Relaxed crystal structures

TaTe2 (C2/m), relaxed in r2SCAN:
{"group": "C2/m", "cell": {"a": 19.423, "b": 3.666, "c": 8.369, "beta": 120.54}, "sites": [["Ta", "2a", 0, 0, 0], ["Ta", "4i", 0.1452, 0.5, 0.0062], ["Te", "4i", 0.167, 0, 0.2726], ["Te", "4i", 0.3207, 0.5, 0.2027], ["Te", "4i", 0.5076, 0, 0.2679]]}

CsTaTe2 (P21/m), relaxed in r2SCAN:
{"group": "P2_1/m", "cell": {"a": 6.585, "b": 4.02, "c": 9.899, "beta": 103.19}, "sites": [["Cs", "2e", 0.2721, 0.25, 0.5643], ["Ta", "2e", 0.1808, 0.25, 0.012], ["Te", "2e", 0.1647, 0.75, 0.2133], ["Te", "2e", 0.6386, 0.25, 0.1353]]}

Ta2Te3 (C2/m), relaxed in r2SCAN:
{"group": "C2/m", "cell": {"a": 20.634, "b": 3.535, "c": 12.505, "beta": 142.64}, "sites": [["Ta", "4i", 0.0836, 0, 0.0222], ["Ta", "4i", 0.2266, 0.5, 0.0648], ["Te", "4i", 0.099, 0.5, 0.2254], ["Te", "4i", 0.3054, 0, 0.3216], ["Te", "4i", 0.4273, 0.5, 0.2144]]}

Cs3TaTe5 (Cmc21), relaxed in r2SCAN:
{"group": "Cmc2_1", "cell": {"a": 20.217, "b": 11.617, "c": 6.361}, "sites": [["Cs", "4a", 0, 0.3877, 0.5], ["Cs", "8b", 0.1921, 0.8088, 0.4844], ["Ta", "4a", 0, 0.9789, 0.2381], ["Te", "4a", 0, 0.8016, 0.5078], ["Te", "8b", 0.0977, 0.9006, 0.9803], ["Te", "8b", 0.3333, 0.0003, 0.2398]]}

Cs3Ta2Te6 (Cmmm), relaxed in PBE:
{"group": "Cmmm", "cell": {"a": 6.466, "b": 18.371, "c": 8.283}, "sites": [["Cs", "2a", 0, 0, 0], ["Cs", "4j", 0, 0.3524, 0.5], ["Ta", "4e", 0.25, 0.25, 0], ["Te", "4i", 0, 0.3753, 0], ["Te", "8n", 0, 0.1835, 0.2398]]}

Cs2TaTe3 (Imm2), relaxed in PBE:
{"group": "Imm2", "cell": {"a": 8.53, "b": 6.644, "c": 17.549}, "sites": [["Cs", "2a", 0, 0, 0.761], ["Cs", "2b", 0, 0.5, 0.2444], ["Cs", "2b", 0, 0.5, 0.6069], ["Cs", "2a", 0, 0, 0.4056], ["Ta", "4d", 0, 0.2182, 0.0062], ["Te", "2a", 0, 0, 0.142], ["Te", "4c", 0.2404, 0, 0.9352], ["Te", "2b", 0, 0.5, 0.8782], ["Te", "4c", 0.2294, 0.5, 0.0708]]}

Cs3Ta2Te6 (Amm2), relaxed in r2SCAN:
{"group": "Amm2", "cell": {"a": 8.218, "b": 18.269, "c": 6.468}, "sites": [["Cs", "2a", 0, 0, 0], ["Cs", "4e", 0.5, 0.3544, 0.0171], ["Ta", "4d", 0, 0.2601, 0.2622], ["Te", "4d", 0, 0.3761, 1.0006], ["Te", "8f", 0.2396, 0.1844, 0.0184]]}

Cs3Ta2Te6 (Cm), relaxed in r2SCAN:
{"group": "Cm", "cell": {"a": 10.191, "b": 15.855, "c": 6.606, "beta": 115.43}, "sites": [["Cs", "2a", 0.5, 0, 0.5], ["Cs", "4b", 0.2476, 0.2514, 0.0324], ["Ta", "2a", 0.0176, 0, 0.033], ["Ta", "2a", 0.9698, 0, 0.5017], ["Te", "2a", 0.2418, 0, 0.914], ["Te", "2a", 0.7426, 0, 0.0938], ["Te", "4b", 0.1194, 0.1226, 0.363], ["Te", "4b", 0.8737, 0.1255, 0.6884]]}

CsTaTe3 (Ima2), relaxed in r2SCAN:
{"group": "Ima2", "cell": {"a": 16.197, "b": 7.528, "c": 6.398}, "sites": [["Cs", "4a", 0, 0, 0], ["Ta", "4b", 0.25, 0.215, 0.7543], ["Te", "4b", 0.25, 0.9497, 0.0327], ["Te", "8c", 0.3687, 0.4183, 0.9982]]}

CsTaTe3 (Pna21), relaxed in PBE:
{"group": "Pna2_1", "cell": {"a": 14.278, "b": 8.284, "c": 6.446}, "sites": [["Cs", "4a", 0.1627, 0.0077, 0], ["Ta", "4a", 0.0218, 0.5205, 0.2503], ["Te", "4a", 0.0817, 0.738, 0.5274], ["Te", "4a", 0.0802, 0.265, 0.5009], ["Te", "4a", 0.1602, 0.5051, 0.9715]]}

Cs3Ta2Te6 (C222), relaxed in r2SCAN:
{"group": "C222", "cell": {"a": 6.477, "b": 18.163, "c": 8.211}, "sites": [["Cs", "2a", 0, 0, 0], ["Cs", "4h", 0, 0.3563, 0.5], ["Ta", "4k", 0.25, 0.25, 0.0253], ["Te", "4g", 0, 0.3753, 0], ["Te", "8l", 0.99, 0.184, 0.2413]]}
